Relaxed structures: CaH2S2

In CaH2S2, every H atom was replaced by Li or Na. Each began in the structure of CaH2S2, and the atoms and the lattice relaxed within its symmetry.

CaH2S2 (P-3m1), relaxed in r2SCAN+D3(BJ) (VASP):
{"group": "P-3m1", "cell": {"a": 4.34, "c": 5.799}, "sites": [["Ca", "1a", 0, 0, 0], ["H", "2d", "1/3", "2/3", 0.462], ["S", "2d", "1/3", "2/3", 0.231]]}

CaH2S2 (P-3m1), relaxed in rev-vdW-DF2 (Quantum ESPRESSO):
{"group": "P-3m1", "cell": {"a": 4.348, "c": 5.837}, "sites": [["Ca", "1a", 0, 0, 0], ["H", "2d", "1/3", "2/3", 0.4607], ["S", "2d", "1/3", "2/3", 0.228]]}

CaH2S2 (P-3m1), relaxed in PBEsol+D3(BJ) (GPAW):
{"group": "P-3m1", "cell": {"a": 4.267, "c": 5.538}, "sites": [["Ca", "1a", 0, 0, 0], ["H", "2d", "1/3", "2/3", 0.4837], ["S", "2d", "1/3", "2/3", 0.2382]]}

CaLi2S2 (P-3m1), relaxed in rev-vdW-DF2 (Quantum ESPRESSO):
{"group": "P-3m1", "cell": {"a": 4.007, "c": 6.589}, "sites": [["Ca", "1a", 0, 0, 0], ["Li", "2d", "1/3", "2/3", 0.6239], ["S", "2d", "1/3", "2/3", 0.2498]]}

CaLi2S2 (P-3m1), relaxed in PBEsol+D3(BJ) (GPAW):
{"group": "P-3m1", "cell": {"a": 3.938, "c": 6.474}, "sites": [["Ca", "1a", 0, 0, 0], ["Li", "2d", "1/3", "2/3", 0.6237], ["S", "2d", "1/3", "2/3", 0.2495]]}

CaNa2S2 (P-3m1), relaxed in rev-vdW-DF2 (Quantum ESPRESSO):
{"group": "P-3m1", "cell": {"a": 4.307, "c": 7.052}, "sites": [["Ca", "1a", 0, 0, 0], ["Na", "2d", "1/3", "2/3", 0.6315], ["S", "2d", "1/3", "2/3", 0.2185]]}

CaNa2S2 (P-3m1), relaxed in PBEsol+D3(BJ) (GPAW):
{"group": "P-3m1", "cell": {"a": 4.23, "c": 6.875}, "sites": [["Ca", "1a", 0, 0, 0], ["Na", "2d", "1/3", "2/3", 0.6301], ["S", "2d", "1/3", "2/3", 0.2185]]}

CaNa2S2 (P-3m1), relaxed in r2SCAN+rVV10 (VASP):
{"group": "P-3m1", "cell": {"a": 4.29, "c": 7.021}, "sites": [["Ca", "1a", 0, 0, 0], ["Na", "2d", "1/3", "2/3", 0.6302], ["S", "2d", "1/3", "2/3", 0.2217]]}
